Relaxed surfaces of Zn4SSe3 (P-43m)

Miller indices refer to the conventional cell with roughly a = 5.6 Å. A slab's termination, or an adsorbate's site, needn't be the most stable one. Unless it was free, the lattice is the bulk crystal's, which may come from another functional.

A (110) slab (3 S, 9 Se and 12 Zn atoms), relaxed in r2SCAN with the first 8 atoms held:
24
Lattice="5.5967 0 0 0 7.9149 0 0 0 23.8853" pbc="T T F"
S 0 0 10.927
Zn 4.234 1.927 10.927
Se 0 3.957 10.927
Zn 4.234 5.988 10.927
Zn 1.363 0 12.854
Se 2.798 1.979 12.906
Se 2.798 5.936 12.906
Zn 1.363 3.957 12.958
Se 0.113 0 6.789
S 0.061 3.957 6.935
Zn 4.603 2.011 7.413
Zn 4.603 5.903 7.413
Zn 1.296 0 8.921
Zn 1.358 3.957 8.857
Se 2.774 1.963 8.956
Se 2.774 5.952 8.956
S 5.56 3.957 14.849
Se 5.565 0 14.867
Zn 4.183 2.036 14.974
Zn 4.183 5.879 14.974
Zn 1.691 3.957 16.34
Zn 1.816 0 16.387
Se 2.882 2.019 17.032
Se 2.882 5.896 17.032

A (210) slab (10 S, 30 Se and 40 Zn atoms), relaxed in r2SCAN:
80
Lattice="11.1933 0 0 0 12.5145 0 0 0 26.4545" pbc="T T F"
Se 2.807 6.146 6.706
S 11.01 12.35 6.887
Zn 10.306 1.6 7.926
Zn 1.855 7.86 7.888
Se 0.101 3.762 8.039
Se 5.809 3.895 7.994
Se 2.886 10.006 8.014
Se 8.517 10.01 7.969
Zn 4.064 2.545 8.429
Zn 4.134 5.671 8.54
Zn 1.176 11.628 8.458
Zn 6.854 8.622 8.617
Zn 10.203 5.456 9.218
Zn 7.426 11.689 9.269
S 0.017 7.515 9.421
Se 2.627 1.153 9.5
Se 8.375 1.327 9.47
S 5.392 7.453 9.683
Zn 3.99 9.429 10.038
Zn 9.846 9.354 10.013
Zn 1.25 3.154 10.097
Zn 6.846 3.17 10.078
Se 2.806 4.99 10.658
Se 8.343 5.034 10.697
Se 5.554 11.26 10.721
Se 11.188 11.27 10.699
Zn 1.372 6.883 11.259
Zn 4.174 0.712 11.358
Zn 9.809 0.669 11.365
Zn 6.917 6.902 11.424
S 5.545 2.524 11.94
Se 8.377 8.782 11.942
S 11.144 2.516 11.976
Se 2.721 8.777 12.011
Zn 4.165 4.339 12.566
Zn 9.771 4.322 12.586
Zn 1.272 10.63 12.664
Zn 6.913 10.611 12.68
Se 8.357 0.004 13.229
Se 11.14 6.274 13.155
Se 2.76 12.511 13.225
Se 5.544 6.241 13.3
Zn 1.316 1.903 13.775
Zn 6.868 1.885 13.79
Zn 4.174 8.192 13.869
Zn 9.762 8.175 13.889
Se 8.318 3.738 14.443
Se 2.78 3.732 14.513
S 5.548 9.998 14.478
S 11.141 9.991 14.514
Zn 1.321 5.613 15.031
Zn 4.212 11.846 15.09
Zn 9.771 11.802 15.096
Zn 6.969 5.631 15.195
Se 11.151 1.255 15.733
Se 5.592 1.244 15.756
Se 2.746 7.48 15.757
Se 8.403 7.525 15.797
Zn 9.587 3.085 16.416
Zn 4.249 3.16 16.442
Zn 1.249 9.344 16.377
Zn 6.846 9.36 16.357
S 10.988 5.061 16.772
S 5.613 4.999 17.033
Se 2.779 11.187 16.985
Se 8.224 11.361 16.955
Zn 1.83 0.825 17.186
Zn 4.606 7.058 17.237
Zn 1.258 3.893 17.838
Zn 9.731 6.843 17.915
Zn 6.773 0.886 17.996
Zn 9.661 9.969 18.026
Se 8.483 2.509 18.44
Se 5.698 8.753 18.415
Se 2.921 2.505 18.486
Se 0.212 8.62 18.461
Zn 4.71 10.914 18.528
Zn 7.451 4.654 18.566
S 5.413 0.164 19.568
Se 8.403 6.368 19.748

A (100) slab (3 S, 9 Se and 12 Zn atoms), relaxed in r2SCAN with the first 12 atoms held:
24
Lattice="5.5967 0 0 0 5.5967 0 0 0 30.73" pbc="T T F"
Zn 4.234 1.363 12.567
Zn 1.363 4.234 12.567
S 0 0 13.929
Se 2.798 2.798 13.929
Zn 1.363 1.363 15.292
Zn 4.234 4.234 15.292
Se 2.798 0 16.728
Se 0 2.798 16.728
Zn 4.234 1.363 18.163
Zn 1.363 4.234 18.163
S 0 0 19.526
Se 2.798 2.798 19.526
Zn 1.369 4.228 8.109
Se 2.952 2.645 8.176
S 5.469 0.127 8.365
Zn 1.387 1.399 9.678
Zn 4.197 4.209 9.678
Se 0.001 2.807 11.132
Se 2.789 5.595 11.132
Zn 1.356 1.353 20.907
Zn 4.243 4.241 20.907
Se 0.182 2.972 22.392
Se 2.624 5.414 22.392
Zn 4.152 1.445 22.565

A (331) slab (8 S, 24 Se and 32 Zn atoms), relaxed in r2SCAN with the first 32 atoms held:
64
Lattice="7.9149 0 0 3.9574 17.25 0 0 0 23.3074" pbc="T T F"
Zn 7.915 11.779 9.538
Zn 2.03 3.213 9.605
Zn 5.884 3.213 9.605
Zn 3.957 11.755 9.639
S 3.957 4.539 9.918
Se 7.915 4.539 9.918
Se 5.936 13.165 9.918
Se 9.894 13.165 9.918
Zn 7.915 17.226 10.822
Zn 2.03 8.661 10.889
Zn 5.884 8.661 10.889
Zn 3.957 17.203 10.923
Se 1.979 1.362 11.202
Se 5.936 1.362 11.202
S 3.957 9.987 11.202
Se 7.915 9.987 11.202
Zn 3.957 5.424 12.106
Zn 7.915 5.4 12.207
Zn 5.884 14.108 12.173
Zn 9.945 14.108 12.173
Se 1.979 6.809 12.486
Se 5.936 6.809 12.486
S 3.957 15.434 12.486
Se 7.915 15.434 12.486
Zn 3.957 10.871 13.39
Zn 1.927 2.305 13.457
Zn 5.988 2.305 13.457
Zn 7.915 10.847 13.49
Se 3.957 3.632 13.77
S 7.915 3.632 13.77
Se 5.936 12.257 13.77
Se 9.894 12.257 13.77
Se 2.022 2.53 7.201
Se 5.892 2.53 7.201
Se 3.957 11.195 7.197
S 7.915 11.082 7.286
Zn 5.962 10.004 7.511
Zn 9.868 10.004 7.511
Zn 3.957 1.243 7.574
Zn 7.915 1.392 7.552
Se 2.008 7.775 8.429
Se 5.907 7.775 8.429
Se 3.957 16.397 8.438
S 7.915 16.384 8.495
Zn 5.986 15.212 8.812
Zn 9.844 15.212 8.812
Zn 3.957 6.49 8.87
Zn 7.915 6.613 8.88
Zn 3.957 16.509 14.865
Zn 7.915 16.565 14.934
Zn 1.94 7.952 14.955
Zn 5.975 7.952 14.955
S 7.915 9.159 14.994
Se 1.956 0.612 15.134
Se 5.959 0.612 15.134
Se 3.957 9.241 15.129
Zn 7.915 5.065 15.579
Zn 3.957 5.176 15.64
Zn 5.966 13.792 15.653
Zn 9.863 13.792 15.653
S 7.915 14.68 16.312
Se 1.943 6.037 16.484
Se 5.972 6.037 16.484
Se 3.957 14.674 16.5

A (110) slab (6 S, 18 Se and 24 Zn atoms), relaxed in r2SCAN:
48
Lattice="7.9149 0 0 0 11.1933 0 0 0 25.9157" pbc="T T F"
Se 2.025 8.377 6.828
Se 5.89 8.377 6.828
Zn 0 9.333 7.493
Zn 3.957 9.478 7.575
Se 0 5.514 8.767
Zn 2.017 6.852 8.792
Zn 5.897 6.852 8.792
S 3.957 5.619 8.895
Se 0 0.097 8.96
S 3.957 0.072 9.061
Zn 2.034 1.2 9.534
Zn 5.881 1.2 9.534
Zn 3.957 4.451 10.813
Zn 0 4.476 10.886
Se 1.952 8.441 10.865
Se 5.963 8.441 10.865
Se 1.977 2.966 11.065
Se 5.937 2.966 11.065
Zn 3.957 9.783 11.07
Zn 0 9.872 11.119
S 0 5.702 12.934
Se 3.957 5.7 12.943
Zn 1.921 7.078 12.871
Zn 5.994 7.078 12.871
S 0 0.105 12.981
Se 3.957 0.104 12.973
Zn 1.921 1.482 13.045
Zn 5.994 1.482 13.045
Zn 3.957 4.186 14.845
Zn 0 4.276 14.797
Se 1.977 8.563 14.85
Se 5.937 8.563 14.85
Zn 0 10.073 15.029
Se 1.952 2.844 15.051
Se 5.963 2.844 15.051
Zn 3.957 10.047 15.103
Zn 2.034 6.797 16.381
Zn 5.881 6.797 16.381
S 3.957 5.668 16.855
S 3.957 0.022 17.021
Se 0 5.694 16.956
Zn 2.017 1.255 17.124
Zn 5.897 1.255 17.124
Se 0 11.111 17.149
Zn 3.957 3.881 18.341
Zn 0 3.736 18.423
Se 2.025 2.78 19.087
Se 5.89 2.78 19.087
